Relaxed crystal structures

BaCu4Al (Cmmm), relaxed in r2SCAN:
{"group": "Cmmm", "cell": {"a": 5.752, "b": 9.191, "c": 3.992}, "sites": [["Ba", "2a", 0, 0, 0], ["Cu", "4i", 0, 0.3374, 0], ["Cu", "4f", 0.25, 0.25, 0.5], ["Al", "2c", 0.5, 0, 0.5]]}

Ba2Cu4AlSi (P-3m1), relaxed in r2SCAN:
{"group": "P-3m1", "cell": {"a": 4.23, "c": 11.387}, "sites": [["Ba", "2d", "1/3", "2/3", 0.2518], ["Cu", "2d", "1/3", "2/3", 0.9719], ["Cu", "2d", "1/3", "2/3", 0.5267], ["Al", "1a", 0, 0, 0], ["Si", "1b", 0, 0, 0.5]]}

Sr2Y2Cu5Al (R3m), relaxed in r2SCAN:
{"group": "R3m", "cell": {"a": 4.291, "c": 45.007}, "sites": [["Sr", "3a", 0, 0, 0.1249], ["Sr", "3a", 0, 0, 0.8769], ["Y", "3a", 0, 0, 0.0421], ["Y", "3a", 0, 0, 0.9598], ["Al", "3a", 0, 0, 0.3343], ["Cu", "3a", 0, 0, 0.6675], ["Cu", "3a", 0, 0, 0.4114], ["Cu", "3a", 0, 0, 0.2569], ["Cu", "3a", 0, 0, 0.746], ["Cu", "3a", 0, 0, 0.5892]]}

BaCu5Al (P-3), relaxed in r2SCAN:
{"group": "P-3", "cell": {"a": 4.384, "c": 16.139}, "sites": [["Ba", "2d", "1/3", "2/3", 0.3723], ["Cu", "2d", "1/3", "2/3", 0.1869], ["Cu", "2d", "1/3", "2/3", 0.7978], ["Al", "2c", 0, 0, 0.2001], ["Cu", "6g", 0.3345, 0.0047, 0.0638]]}

KCu6AlAs2 (R-3m), relaxed in r2SCAN:
{"group": "R-3m", "cell": {"a": 4.099, "c": 33.315}, "sites": [["K", "3a", 0, 0, 0], ["As", "6c", 0, 0, 0.2625], ["Cu", "6c", 0, 0, 0.4209], ["Cu", "6c", 0, 0, 0.1156], ["Cu", "6c", 0, 0, 0.1896], ["Al", "3b", 0, 0, 0.5]]}

KNiCu5AlAs2 (R3m), relaxed in r2SCAN:
{"group": "R3m", "cell": {"a": 4.062, "c": 33.431}, "sites": [["K", "3a", 0, 0, 0], ["As", "3a", 0, 0, 0.7383], ["As", "3a", 0, 0, 0.2625], ["Cu", "3a", 0, 0, 0.4214], ["Cu", "3a", 0, 0, 0.1152], ["Ni", "3a", 0, 0, 0.8095], ["Al", "3a", 0, 0, 0.4972], ["Cu", "3a", 0, 0, 0.1894], ["Cu", "3a", 0, 0, 0.8839], ["Cu", "3a", 0, 0, 0.5777]]}

CsNiCu5AlGe2 (P3m1), relaxed in r2SCAN:
{"group": "P3m1", "cell": {"a": 4.034, "c": 12.44}, "sites": [["Cs", "1a", 0, 0, 0], ["Ge", "1b", "1/3", "2/3", 0.2378], ["Cu", "1a", 0, 0, 0.2971], ["Cu", "1c", "2/3", "1/3", 0.3607], ["Ni", "1b", "1/3", "2/3", 0.4342], ["Al", "1a", 0, 0, 0.4943], ["Cu", "1c", "2/3", "1/3", 0.5643], ["Cu", "1b", "1/3", "2/3", 0.6376], ["Cu", "1a", 0, 0, 0.6996], ["Ge", "1c", "2/3", "1/3", 0.7662]]}

PdCu5AlAs2 (R3m), relaxed in r2SCAN:
{"group": "R3m", "cell": {"a": 4.057, "c": 29.119}, "sites": [["As", "3a", 0, 0, 0], ["Cu", "3a", 0, 0, 0.6903], ["Cu", "3a", 0, 0, 0.3809], ["Pd", "3a", 0, 0, 0.0895], ["Al", "3a", 0, 0, 0.7833], ["Cu", "3a", 0, 0, 0.4785], ["Cu", "3a", 0, 0, 0.1806], ["Cu", "3a", 0, 0, 0.8747], ["As", "3a", 0, 0, 0.5636]]}

RbPtCu5AlAs2 (P3m1), relaxed in r2SCAN:
{"group": "P3m1", "cell": {"a": 4.122, "c": 11.932}, "sites": [["Rb", "1a", 0, 0, 0], ["As", "1b", "1/3", "2/3", 0.2247], ["Cu", "1a", 0, 0, 0.2794], ["Cu", "1c", "2/3", "1/3", 0.3398], ["Pt", "1b", "1/3", "2/3", 0.4419], ["Al", "1a", 0, 0, 0.4999], ["Cu", "1c", "2/3", "1/3", 0.5727], ["Cu", "1b", "1/3", "2/3", 0.6623], ["Cu", "1a", 0, 0, 0.7204], ["As", "1c", "2/3", "1/3", 0.7786]]}

KNiCu5AlAs2 (R3m), relaxed in r2SCAN:
{"group": "R3m", "cell": {"a": 4.066, "c": 66.792}, "sites": [["K", "3a", 0, 0, 0], ["As", "3a", 0, 0, 0.3693], ["Cu", "3a", 0, 0, 0.711], ["Cu", "3a", 0, 0, 0.058], ["Ni", "3a", 0, 0, 0.4054], ["Al", "3a", 0, 0, 0.749], ["Ni", "3a", 0, 0, 0.0952], ["Al", "3a", 0, 0, 0.4417], ["Cu", "3a", 0, 0, 0.7875], ["Cu", "3a", 0, 0, 0.132], ["Cu", "3a", 0, 0, 0.4797], ["Cu", "3a", 0, 0, 0.826], ["As", "3a", 0, 0, 0.1682], ["K", "3a", 0, 0, 0.5374], ["As", "3a", 0, 0, 0.9064], ["Cu", "3a", 0, 0, 0.2477], ["Cu", "3a", 0, 0, 0.5937], ["Cu", "3a", 0, 0, 0.9435], ["Cu", "3a", 0, 0, 0.2895], ["As", "3a", 0, 0, 0.6308]]}
